Relaxed surfaces of LiGe2Br5 (Imm2)

Miller indices refer to the conventional cell with roughly a = 3.9 Å, b = 19.9 Å, c = 5.7 Å. A slab's termination, or an adsorbate's site, needn't be the most stable one. Unless it was free, the lattice is the bulk crystal's, which may come from another functional.

A (010) slab (10 Br, 4 Ge and 2 Li atoms), relaxed in r2SCAN+rVV10:
16
Lattice="3.9105 0 0 0 5.6941 0 0 0 32.2011" pbc="T T F"
Br 0 3.208 7.045
Ge 1.955 3.102 8.807
Br 1.955 5.638 9.225
Li 0 0.017 11.135
Br 0 2.84 11.134
Br 1.955 5.641 13.046
Ge 1.955 3.101 13.457
Br 0 3.215 15.215
Br 1.955 0.368 16.987
Ge 0 0.254 18.744
Br 0 2.794 19.155
Li 1.955 2.864 21.066
Br 1.955 5.687 21.067
Br 0 2.791 22.976
Ge 0 0.255 23.394
Br 1.955 0.361 25.157

A (071) slab (25 Br, 10 Ge and 5 Li atoms), relaxed in r2SCAN+rVV10 with the first 25 atoms held:
40
Lattice="3.9105 0 0 1.9552 22.2718 0 0 0 31.5642" pbc="T T F"
Li 3.91 5.09 11.784
Br 3.91 14.933 12.114
Br 1.955 10.963 12.603
Ge 1.955 1.735 12.73
Br 3.91 7.612 13.043
Br 1.955 4.181 13.443
Ge 1.955 14.018 13.62
Li 3.91 10.185 14.326
Br 3.91 1.082 14.367
Br 3.91 20.028 14.656
Br 1.955 16.059 15.145
Ge 1.955 6.831 15.272
Br 3.91 12.708 15.585
Br 1.955 9.276 15.985
Ge 1.955 19.113 16.162
Br 3.91 6.178 16.908
Li 3.91 15.28 16.868
Br 1.955 2.852 17.198
Br 1.955 21.154 17.687
Ge 1.955 11.926 17.813
Br 3.91 17.803 18.127
Br 1.955 14.372 18.527
Ge 3.91 1.937 18.704
Li 3.91 20.375 19.41
Br 3.91 11.273 19.45
Br 3.91 4.753 7.085
Ge 1.955 3.819 8.61
Br 3.91 9.851 9.565
Br 1.955 5.88 10.045
Br 3.91 2.645 10.592
Ge 1.955 8.934 11.077
Br 3.91 3.954 20.231
Ge 1.955 17.035 20.379
Br 1.955 0.56 20.674
Br 1.955 19.467 21.076
Li 1.955 2.919 21.776
Br 3.91 16.375 22.021
Ge 1.955 22.188 23.01
Br 3.91 2.37 23.567
Br 3.91 21.615 24.681

A (051) slab (20 Br, 8 Ge and 4 Li atoms), relaxed in r2SCAN+rVV10 with the first 19 atoms held:
32
Lattice="3.9105 0 0 1.9552 17.3636 0 0 0 30.563" pbc="T T F"
Ge 1.955 8.558 11.647
Li 3.91 4.663 11.784
Ge 1.955 1.207 12.228
Br 1.955 3.521 13.292
Br 3.91 6.974 13.398
Br 1.955 10.354 13.454
Br 3.91 14.352 13.551
Br 3.91 0.321 13.752
Ge 1.955 13.227 14.907
Li 3.91 9.331 15.045
Ge 1.955 5.875 15.489
Br 1.955 8.19 16.552
Br 3.91 11.643 16.659
Br 1.955 15.022 16.714
Br 1.955 1.657 16.811
Br 3.91 4.989 17.012
Ge 3.91 0.531 18.167
Li 3.91 14 18.305
Ge 1.955 10.543 18.749
Br 3.91 5.012 7.083
Ge 1.955 3.867 8.457
Br 3.91 2.42 10.245
Br 1.955 5.698 10.177
Br 3.91 9.686 10.282
Br 1.955 12.842 19.814
Br 3.91 16.24 19.91
Br 3.91 2.296 19.979
Br 3.91 9.634 20.268
Li 1.955 1.046 21.352
Ge 1.955 15.253 22.12
Br 3.91 0.232 23.041
Br 3.91 14.433 23.685

A (031) slab (15 Br, 6 Ge and 3 Li atoms), relaxed in r2SCAN+rVV10 with the first 12 atoms held:
24
Lattice="3.9105 0 0 1.9552 13.1073 0 0 0 28.3916" pbc="T T F"
Br 3.91 8.941 11.349
Ge 1.955 7.513 12.383
Br 1.955 12.119 12.373
Br 1.955 2.226 12.723
Br 3.91 5.543 13.685
Br 1.955 8.803 14.58
Ge 1.955 3.959 15.436
Br 3.91 12.651 15.668
Li 3.91 7.417 15.866
Br 3.91 2.722 16.692
Ge 1.955 11.224 16.702
Br 1.955 5.936 17.042
Br 3.91 5.237 7.075
Ge 1.955 3.777 8.111
Br 3.91 1.927 9.474
Br 1.955 5.107 10.237
Ge 1.955 0.281 11.118
Li 3.91 3.678 11.509
Br 3.91 9.191 17.983
Br 1.955 12.482 18.896
Ge 1.955 7.682 19.873
Li 3.91 10.933 19.915
Br 3.91 6.494 21.183
Br 1.955 9.723 21.347

A (011) slab (15 Br, 6 Ge and 3 Li atoms), relaxed in r2SCAN+rVV10 with the first 8 atoms held:
24
Lattice="3.9105 0 0 1.9552 10.3419 0 0 0 28.9263" pbc="T T F"
Br 3.91 6.405 12.504
Ge 1.955 4.676 12.847
Br 3.91 2.342 13.208
Ge 1.955 0.171 14.137
Br 1.955 8.864 14.761
Br 1.955 4.93 15.382
Li 3.91 3.133 15.972
Br 1.955 1.297 16.422
Br 3.91 4.83 7.018
Ge 1.955 3.07 7.386
Br 3.91 0.835 7.858
Ge 3.91 8.99 8.656
Br 1.955 7.344 9.313
Br 1.955 3.402 9.871
Li 3.91 1.568 10.451
Br 3.91 10.063 10.925
Br 3.91 8.052 18.059
Ge 1.955 6.317 18.371
Br 3.91 3.898 18.648
Ge 1.955 1.716 19.754
Br 3.91 0.116 20.493
Br 1.955 6.502 20.887
Li 3.91 4.655 21.125
Br 1.955 2.971 21.934

A (001) slab (20 Br, 8 Ge and 4 Li atoms), relaxed in r2SCAN+rVV10 with the first 8 atoms held:
32
Lattice="3.9105 0 0 0 19.8846 0 0 0 25.4762" pbc="T T F"
Br 0 0 12.724
Br 0 8.053 12.679
Br 0 11.832 12.679
Li 1.955 9.942 12.752
Ge 1.955 2.343 13.02
Ge 1.955 17.541 13.02
Br 0 4.099 13.166
Br 0 15.785 13.166
Br 0 0 7.126
Ge 1.955 2.301 7.308
Ge 1.955 17.584 7.308
Br 0 4.084 7.458
Br 0 15.8 7.458
Li 0 0 9.81
Br 1.955 1.91 9.781
Br 1.955 17.974 9.781
Br 1.955 9.942 10.024
Ge 0 7.653 10.202
Ge 0 12.232 10.202
Br 1.955 5.876 10.369
Br 1.955 14.009 10.369
Li 0 0 15.298
Br 1.955 1.861 15.502
Br 1.955 9.942 15.527
Br 1.955 18.023 15.502
Ge 0 7.531 15.962
Ge 0 12.354 15.962
Br 1.955 5.784 16.194
Br 1.955 14.101 16.194
Li 1.955 9.942 18.111
Br 0 8.102 18.414
Br 0 11.782 18.414
